Relaxed surfaces of Mg3Ag2 (I4/mmm)

Miller indices refer to the conventional cell with roughly a = 3.4 Å, c = 17.0 Å. A slab's termination, or an adsorbate's site, needn't be the most stable one. Unless it was free, the lattice is the bulk crystal's, which may come from another functional.

A (001) slab (2 Ag and 3 Mg atoms), relaxed in RPBE:
5
Lattice="3.4229 0 0 0 3.4229 0 0 0 20.9324" pbc="T T F"
Mg 0 0 7.202
Ag 1.711 1.711 8.734
Mg 0 0 10.466
Ag 1.711 1.711 12.199
Mg 0 0 13.73

A (001) slab with H added as an adsorbate (8 Ag, 1 H and 12 Mg atoms), relaxed in RPBE with the first 12 atoms held:
21
Lattice="6.8458 0 0 0 6.8458 0 0 0 20.9324" pbc="T T F"
Mg 0 0 5.952
Mg 3.423 0 5.952
Mg 0 3.423 5.952
Mg 3.423 3.423 5.952
Ag 1.711 1.711 7.484
Ag 5.134 1.711 7.484
Ag 1.711 5.134 7.484
Ag 5.134 5.134 7.484
Mg 0 0 9.216
Mg 3.423 0 9.216
Mg 0 3.423 9.216
Mg 3.423 3.423 9.216
Ag 1.765 1.711 10.802
Ag 5.081 1.711 10.802
Ag 1.551 5.134 11.092
Ag 5.295 5.134 11.092
Mg 3.423 3.451 12.39
Mg 3.423 6.818 12.39
Mg 0 0.196 12.594
Mg 0 3.227 12.594
H 0 1.711 13.774

A (001) slab with H added as an adsorbate (8 Ag, 1 H and 12 Mg atoms), relaxed in RPBE with the first 12 atoms held:
21
Lattice="6.8458 0 0 0 6.8458 0 0 0 20.9324" pbc="T T F"
Mg 0 0 5.952
Mg 3.423 0 5.952
Mg 0 3.423 5.952
Mg 3.423 3.423 5.952
Ag 1.711 1.711 7.484
Ag 5.134 1.711 7.484
Ag 1.711 5.134 7.484
Ag 5.134 5.134 7.484
Mg 0 0 9.216
Mg 3.423 0 9.216
Mg 0 3.423 9.216
Mg 3.423 3.423 9.216
Ag 1.768 1.768 10.911
Ag 5.179 5.179 10.891
Ag 5.088 1.698 10.964
Ag 1.698 5.088 10.964
Mg 0.007 0.007 12.438
Mg 6.822 3.405 12.441
Mg 3.51 3.51 12.446
Mg 3.405 6.822 12.441
H 1.442 1.442 12.85

A (001) slab with CO added as an adsorbate (8 Ag, 1 C, 12 Mg and 1 O atoms), relaxed in RPBE with the first 12 atoms held:
22
Lattice="6.8458 0 0 0 6.8458 0 0 0 20.9324" pbc="T T F"
Mg 0 0 5.952
Mg 3.423 0 5.952
Mg 0 3.423 5.952
Mg 3.423 3.423 5.952
Ag 1.711 1.711 7.484
Ag 5.134 1.711 7.484
Ag 1.711 5.134 7.484
Ag 5.134 5.134 7.484
Mg 0 0 9.216
Mg 3.423 0 9.216
Mg 0 3.423 9.216
Mg 3.423 3.423 9.216
Ag 1.706 1.706 10.931
Ag 5.14 1.706 10.931
Ag 1.706 5.14 10.932
Ag 5.14 5.14 10.932
Mg 3.423 0 12.433
Mg 0 3.423 12.433
Mg 3.423 3.423 12.443
Mg 0 0 12.463
C 0 0.012 14.692
O 0 0.02 15.845

A (001) slab with CO added as an adsorbate (8 Ag, 1 C, 12 Mg and 1 O atoms), relaxed in RPBE with the first 12 atoms held:
22
Lattice="6.8458 0 0 0 6.8458 0 0 0 20.9324" pbc="T T F"
Mg 0 0 5.952
Mg 3.423 0 5.952
Mg 0 3.423 5.952
Mg 3.423 3.423 5.952
Ag 1.711 1.711 7.484
Ag 5.134 1.711 7.484
Ag 1.711 5.134 7.484
Ag 5.134 5.134 7.484
Mg 0 0 9.216
Mg 3.423 0 9.216
Mg 0 3.423 9.216
Mg 3.423 3.423 9.216
Ag 1.721 5.134 10.843
Ag 5.125 5.134 10.842
Ag 1.675 1.711 11.002
Ag 5.17 1.711 11.002
Mg 3.423 3.453 12.434
Mg 3.423 6.815 12.434
Mg 0 3.496 12.52
Mg 0 6.772 12.52
C 6.839 5.134 14.336
O 6.834 5.134 15.507
